Relaxed structures from a DFT study of SiHCl3 adsorbed on Co/Si-terminated CoSi2(110)

They can include metastable forms and reference structures, such as a clean host or a free molecule. Learned potentials proposed many of the starting structures, and made any amorphous part.

A slab (Cl3Co30HSi61), relaxed in rev-vdW-DF2 with the first 54 atoms held:
95
Lattice="11.3475 0 0 -3.7825 10.6985 0 0 0 25" pbc="T T F"
Co 0 0 6
Si 6.935 0.446 6
Si 9.456 1.337 6
Co 5.043 1.783 6
Si 0.63 2.229 6
Si 3.152 3.12 6
Co -1.261 3.566 6
Si 5.674 4.012 6
Si 8.195 4.904 6
Co 3.783 5.349 6
Si -0.63 5.795 6
Si 1.891 6.687 6
Co -2.522 7.132 6
Si 4.413 7.578 6
Si 6.935 8.47 6
Co 2.522 8.915 6
Si -1.891 9.361 6
Si 0.63 10.253 6
Si 1.261 0.446 7.891
Co 8.195 0.892 7.891
Si 3.783 1.337 7.891
Si 6.304 2.229 7.891
Co 1.891 2.675 7.891
Si 8.826 3.12 7.891
Si 0 4.012 7.891
Co 6.935 4.458 7.891
Si 2.522 4.904 7.891
Si 5.043 5.795 7.891
Co 0.63 6.241 7.891
Si 7.565 6.687 7.891
Si -1.261 7.578 7.891
Co 5.674 8.024 7.891
Si 1.261 8.47 7.891
Si 3.782 9.361 7.891
Co -0.63 9.807 7.891
Si 6.304 10.253 7.891
Co 0 0 9.783
Si 6.935 0.446 9.783
Si 9.456 1.337 9.783
Co 5.043 1.783 9.783
Si 0.63 2.229 9.783
Si 3.152 3.12 9.783
Co -1.261 3.566 9.783
Si 5.674 4.012 9.783
Si 8.195 4.904 9.783
Co 3.783 5.349 9.783
Si -0.63 5.795 9.783
Si 1.891 6.687 9.783
Co -2.522 7.132 9.783
Si 4.413 7.578 9.783
Si 6.935 8.47 9.783
Co 2.522 8.915 9.783
Si -1.891 9.361 9.783
Si 0.63 10.253 9.783
Co 8.21 0.892 11.608
Co 6.923 4.471 11.601
Co 5.662 7.998 11.621
Si 1.247 0.439 11.689
Si 3.805 1.321 11.673
Si 6.313 2.229 11.673
Si 8.806 3.128 11.684
Si -0.024 4.013 11.699
Si 2.559 4.916 11.709
Si 5.024 5.79 11.708
Co 0.656 6.235 11.715
Si 7.569 6.686 11.707
Si -1.271 7.57 11.696
Si 1.272 8.485 11.681
Si 3.782 9.371 11.663
Co -0.641 9.803 11.668
Si 6.306 10.231 11.69
Co 1.904 2.69 11.75
Si 6.992 0.454 13.536
Co 5.082 1.777 13.544
Si 0.494 2.184 13.463
Si 3.307 3.164 13.453
Co 10.017 3.56 13.548
Si -0.721 5.772 13.491
Si 1.992 6.728 13.491
Co 2.554 8.92 13.547
Si -1.937 9.346 13.51
Si 0.691 10.26 13.502
Si 9.381 1.305 13.575
Si 5.785 3.989 13.567
Si 8.094 4.883 13.595
Co 8.798 7.131 13.576
Si 4.489 7.675 13.59
Si 6.85 8.446 13.578
Co 7.539 10.676 13.562
Co 3.826 5.349 13.727
H 4.773 6.284 14.597
Si 3.167 4.969 15.845
Cl 1.465 3.743 16.183
Cl 2.697 6.692 16.933
Cl 4.635 4.024 16.99

A slab (Cl3Co30HSi61), relaxed in rev-vdW-DF2 with the first 54 atoms held:
95
Lattice="11.3475 0 0 -3.7825 10.6985 0 0 0 25" pbc="T T F"
Co 0 0 6
Si 6.935 0.446 6
Si 9.456 1.337 6
Co 5.043 1.783 6
Si 0.63 2.229 6
Si 3.152 3.12 6
Co -1.261 3.566 6
Si 5.674 4.012 6
Si 8.195 4.904 6
Co 3.783 5.349 6
Si -0.63 5.795 6
Si 1.891 6.687 6
Co -2.522 7.132 6
Si 4.413 7.578 6
Si 6.935 8.47 6
Co 2.522 8.915 6
Si -1.891 9.361 6
Si 0.63 10.253 6
Si 1.261 0.446 7.891
Co 8.195 0.892 7.891
Si 3.783 1.337 7.891
Si 6.304 2.229 7.891
Co 1.891 2.675 7.891
Si 8.826 3.12 7.891
Si 0 4.012 7.891
Co 6.935 4.458 7.891
Si 2.522 4.904 7.891
Si 5.043 5.795 7.891
Co 0.63 6.241 7.891
Si 7.565 6.687 7.891
Si -1.261 7.578 7.891
Co 5.674 8.024 7.891
Si 1.261 8.47 7.891
Si 3.782 9.361 7.891
Co -0.63 9.807 7.891
Si 6.304 10.253 7.891
Co 0 0 9.783
Si 6.935 0.446 9.783
Si 9.456 1.337 9.783
Co 5.043 1.783 9.783
Si 0.63 2.229 9.783
Si 3.152 3.12 9.783
Co -1.261 3.566 9.783
Si 5.674 4.012 9.783
Si 8.195 4.904 9.783
Co 3.783 5.349 9.783
Si -0.63 5.795 9.783
Si 1.891 6.687 9.783
Co -2.522 7.132 9.783
Si 4.413 7.578 9.783
Si 6.935 8.47 9.783
Co 2.522 8.915 9.783
Si -1.891 9.361 9.783
Si 0.63 10.253 9.783
Co 8.197 0.905 11.611
Co 1.876 2.68 11.637
Co 6.949 4.453 11.607
Co 5.674 8.022 11.624
Si 1.241 0.451 11.693
Si 3.785 1.358 11.69
Si 6.3 2.232 11.698
Si -0.038 3.994 11.748
Si 2.539 4.902 11.699
Si 5.045 5.783 11.695
Co 0.626 6.225 11.652
Si 7.571 6.685 11.693
Si -1.269 7.568 11.688
Si 1.274 8.457 11.687
Si 3.782 9.371 11.69
Co -0.629 9.809 11.692
Si 6.303 10.256 11.693
Si 8.858 3.13 11.751
Si 0.663 2.221 13.537
Si 3.134 3.108 13.547
Si -0.634 5.816 13.523
Si 1.919 6.688 13.53
Si 4.453 7.575 13.544
Si -1.978 9.336 13.487
Si 0.72 10.291 13.482
Co 11.32 0.015 13.568
Si 6.984 0.473 13.576
Si 9.377 1.292 13.558
Co 5.048 1.814 13.561
Si 5.745 4.049 13.567
Si 8.118 4.887 13.552
Co 3.798 5.334 13.567
Co 8.818 7.114 13.563
Si 6.897 8.456 13.552
Co 2.542 8.912 13.551
Co 10.081 3.561 13.692
H 7.502 2.599 16.056
Cl -1.099 3.548 16.255
Si 8.313 3.365 17.022
Cl 7.558 5.235 17.322
Cl 8.462 2.376 18.801

A slab (Cl3Co30HSi61), relaxed in rev-vdW-DF2 with the first 54 atoms held:
95
Lattice="11.3475 0 0 -3.7825 10.6985 0 0 0 25" pbc="T T F"
Co 0 0 6
Si 6.935 0.446 6
Si 9.456 1.337 6
Co 5.043 1.783 6
Si 0.63 2.229 6
Si 3.152 3.12 6
Co -1.261 3.566 6
Si 5.674 4.012 6
Si 8.195 4.904 6
Co 3.783 5.349 6
Si -0.63 5.795 6
Si 1.891 6.687 6
Co -2.522 7.132 6
Si 4.413 7.578 6
Si 6.935 8.47 6
Co 2.522 8.915 6
Si -1.891 9.361 6
Si 0.63 10.253 6
Si 1.261 0.446 7.891
Co 8.195 0.892 7.891
Si 3.783 1.337 7.891
Si 6.304 2.229 7.891
Co 1.891 2.675 7.891
Si 8.826 3.12 7.891
Si 0 4.012 7.891
Co 6.935 4.458 7.891
Si 2.522 4.904 7.891
Si 5.043 5.795 7.891
Co 0.63 6.241 7.891
Si 7.565 6.687 7.891
Si -1.261 7.578 7.891
Co 5.674 8.024 7.891
Si 1.261 8.47 7.891
Si 3.782 9.361 7.891
Co -0.63 9.807 7.891
Si 6.304 10.253 7.891
Co 0 0 9.783
Si 6.935 0.446 9.783
Si 9.456 1.337 9.783
Co 5.043 1.783 9.783
Si 0.63 2.229 9.783
Si 3.152 3.12 9.783
Co -1.261 3.566 9.783
Si 5.674 4.012 9.783
Si 8.195 4.904 9.783
Co 3.783 5.349 9.783
Si -0.63 5.795 9.783
Si 1.891 6.687 9.783
Co -2.522 7.132 9.783
Si 4.413 7.578 9.783
Si 6.935 8.47 9.783
Co 2.522 8.915 9.783
Si -1.891 9.361 9.783
Si 0.63 10.253 9.783
Co 1.877 2.679 11.61
Co 6.948 4.451 11.636
Co 0.628 6.227 11.609
Co -0.63 9.809 11.624
Si 1.255 0.448 11.694
Co 8.201 0.907 11.652
Si 3.78 1.35 11.696
Si 6.287 2.229 11.699
Si 8.863 3.139 11.747
Si 2.527 4.899 11.698
Si 5.041 5.774 11.69
Si 7.584 6.68 11.692
Si -1.261 7.575 11.692
Co 5.673 8.022 11.692
Si 1.261 8.46 11.689
Si 3.77 9.374 11.687
Si 6.313 10.262 11.688
Si -0.031 4 11.751
Si 6.908 0.444 13.53
Si 9.463 1.32 13.519
Si 5.692 4.024 13.548
Si 8.157 4.911 13.541
Si -0.553 5.836 13.546
Si 4.324 7.54 13.481
Si 7.022 8.495 13.487
Si 0.592 10.254 13.543
Co 0.009 0.019 13.565
Co 5.028 1.797 13.567
Si 0.711 2.244 13.564
Si 3.08 3.082 13.572
Co 3.777 5.318 13.561
Si 1.843 6.66 13.571
Co -2.496 7.116 13.566
Co 2.502 8.917 13.551
Si -1.853 9.372 13.552
Co -1.258 3.578 13.691
H 1.366 4.4 16.058
Cl 9.962 3.464 16.256
Si 0.255 4.505 17.023
Cl -0.297 6.446 17.32
Cl 0.742 3.634 18.804

A slab (Cl3Co30HSi61), relaxed in rev-vdW-DF2 with the first 54 atoms held:
95
Lattice="11.3475 0 0 -3.7825 10.6985 0 0 0 25" pbc="T T F"
Co 0 0 6
Si 6.935 0.446 6
Si 9.456 1.337 6
Co 5.043 1.783 6
Si 0.63 2.229 6
Si 3.152 3.12 6
Co -1.261 3.566 6
Si 5.674 4.012 6
Si 8.195 4.904 6
Co 3.783 5.349 6
Si -0.63 5.795 6
Si 1.891 6.687 6
Co -2.522 7.132 6
Si 4.413 7.578 6
Si 6.935 8.47 6
Co 2.522 8.915 6
Si -1.891 9.361 6
Si 0.63 10.253 6
Si 1.261 0.446 7.891
Co 8.195 0.892 7.891
Si 3.783 1.337 7.891
Si 6.304 2.229 7.891
Co 1.891 2.675 7.891
Si 8.826 3.12 7.891
Si 0 4.012 7.891
Co 6.935 4.458 7.891
Si 2.522 4.904 7.891
Si 5.043 5.795 7.891
Co 0.63 6.241 7.891
Si 7.565 6.687 7.891
Si -1.261 7.578 7.891
Co 5.674 8.024 7.891
Si 1.261 8.47 7.891
Si 3.782 9.361 7.891
Co -0.63 9.807 7.891
Si 6.304 10.253 7.891
Co 0 0 9.783
Si 6.935 0.446 9.783
Si 9.456 1.337 9.783
Co 5.043 1.783 9.783
Si 0.63 2.229 9.783
Si 3.152 3.12 9.783
Co -1.261 3.566 9.783
Si 5.674 4.012 9.783
Si 8.195 4.904 9.783
Co 3.783 5.349 9.783
Si -0.63 5.795 9.783
Si 1.891 6.687 9.783
Co -2.522 7.132 9.783
Si 4.413 7.578 9.783
Si 6.935 8.47 9.783
Co 2.522 8.915 9.783
Si -1.891 9.361 9.783
Si 0.63 10.253 9.783
Co 1.891 2.677 11.623
Co 0.617 6.245 11.607
Co 5.689 8.018 11.639
Co -0.633 9.793 11.611
Si 1.262 0.442 11.693
Co 8.194 0.89 11.693
Si 3.783 1.327 11.69
Si 6.29 2.242 11.687
Si 8.833 3.13 11.688
Si -0.006 4.013 11.693
Co 6.938 4.473 11.652
Si 2.52 4.915 11.695
Si 5.026 5.795 11.699
Si 7.603 6.703 11.747
Si 1.265 8.467 11.698
Si 3.78 9.34 11.69
Si 6.324 10.248 11.692
Si -1.293 7.568 11.751
Si 6.844 0.407 13.481
Si 9.545 1.364 13.486
Si 3.11 3.122 13.545
Si 5.647 4.011 13.531
Si 8.198 4.881 13.523
Si 4.428 7.59 13.545
Si 6.905 8.478 13.535
Co 5.022 1.786 13.551
Si 0.669 2.244 13.553
Co -1.254 3.586 13.563
Co 3.767 5.364 13.568
Si -0.551 5.812 13.553
Si 1.819 6.649 13.568
Co 2.516 8.885 13.561
Si -1.813 9.405 13.559
Si 0.579 10.226 13.577
Co -3.755 10.685 13.568
Co -2.516 7.135 13.692
H 0.056 8.088 16.074
Cl 8.653 7.147 16.253
Si -0.764 7.321 17.032
Cl -0.017 5.447 17.325
Cl -0.922 8.298 18.817

A slab (Cl3Co30HSi61), relaxed in rev-vdW-DF2 with the first 54 atoms held:
95
Lattice="11.3475 0 0 -3.7825 10.6985 0 0 0 25" pbc="T T F"
Co 0 0 6
Si 6.935 0.446 6
Si 9.456 1.337 6
Co 5.043 1.783 6
Si 0.63 2.229 6
Si 3.152 3.12 6
Co -1.261 3.566 6
Si 5.674 4.012 6
Si 8.195 4.904 6
Co 3.783 5.349 6
Si -0.63 5.795 6
Si 1.891 6.687 6
Co -2.522 7.132 6
Si 4.413 7.578 6
Si 6.935 8.47 6
Co 2.522 8.915 6
Si -1.891 9.361 6
Si 0.63 10.253 6
Si 1.261 0.446 7.891
Co 8.195 0.892 7.891
Si 3.783 1.337 7.891
Si 6.304 2.229 7.891
Co 1.891 2.675 7.891
Si 8.826 3.12 7.891
Si 0 4.012 7.891
Co 6.935 4.458 7.891
Si 2.522 4.904 7.891
Si 5.043 5.795 7.891
Co 0.63 6.241 7.891
Si 7.565 6.687 7.891
Si -1.261 7.578 7.891
Co 5.674 8.024 7.891
Si 1.261 8.47 7.891
Si 3.782 9.361 7.891
Co -0.63 9.807 7.891
Si 6.304 10.253 7.891
Co 0 0 9.783
Si 6.935 0.446 9.783
Si 9.456 1.337 9.783
Co 5.043 1.783 9.783
Si 0.63 2.229 9.783
Si 3.152 3.12 9.783
Co -1.261 3.566 9.783
Si 5.674 4.012 9.783
Si 8.195 4.904 9.783
Co 3.783 5.349 9.783
Si -0.63 5.795 9.783
Si 1.891 6.687 9.783
Co -2.522 7.132 9.783
Si 4.413 7.578 9.783
Si 6.935 8.47 9.783
Co 2.522 8.915 9.783
Si -1.891 9.361 9.783
Si 0.63 10.253 9.783
Co 1.877 2.679 11.607
Co 6.949 4.452 11.637
Co 0.628 6.227 11.611
Co -0.63 9.809 11.624
Si 1.255 0.447 11.693
Co 8.199 0.907 11.652
Si 3.78 1.35 11.695
Si 6.287 2.23 11.699
Si 8.864 3.137 11.747
Si 2.526 4.901 11.698
Si 5.041 5.774 11.69
Si 7.584 6.682 11.692
Si -1.26 7.574 11.693
Co 5.672 8.022 11.692
Si 1.261 8.459 11.69
Si 3.769 9.374 11.687
Si 6.312 10.262 11.688
Si -0.032 4.002 11.751
Si 6.908 0.445 13.531
Si 9.458 1.315 13.523
Si 5.691 4.024 13.547
Si 8.163 4.911 13.536
Si 4.324 7.54 13.481
Si 7.022 8.495 13.487
Si 0.59 10.255 13.544
Co 0.007 0.019 13.564
Co 5.028 1.798 13.567
Si 0.708 2.246 13.553
Si 3.08 3.083 13.568
Co 3.777 5.318 13.561
Si -0.552 5.84 13.559
Si 1.841 6.66 13.576
Co -2.495 7.118 13.568
Co 2.501 8.918 13.551
Si -1.854 9.375 13.552
Co -1.256 3.57 13.692
H 1.313 4.529 16.073
Cl 9.914 3.578 16.254
Si 0.496 3.76 17.033
Cl 1.25 1.889 17.331
Cl 0.334 4.742 18.814
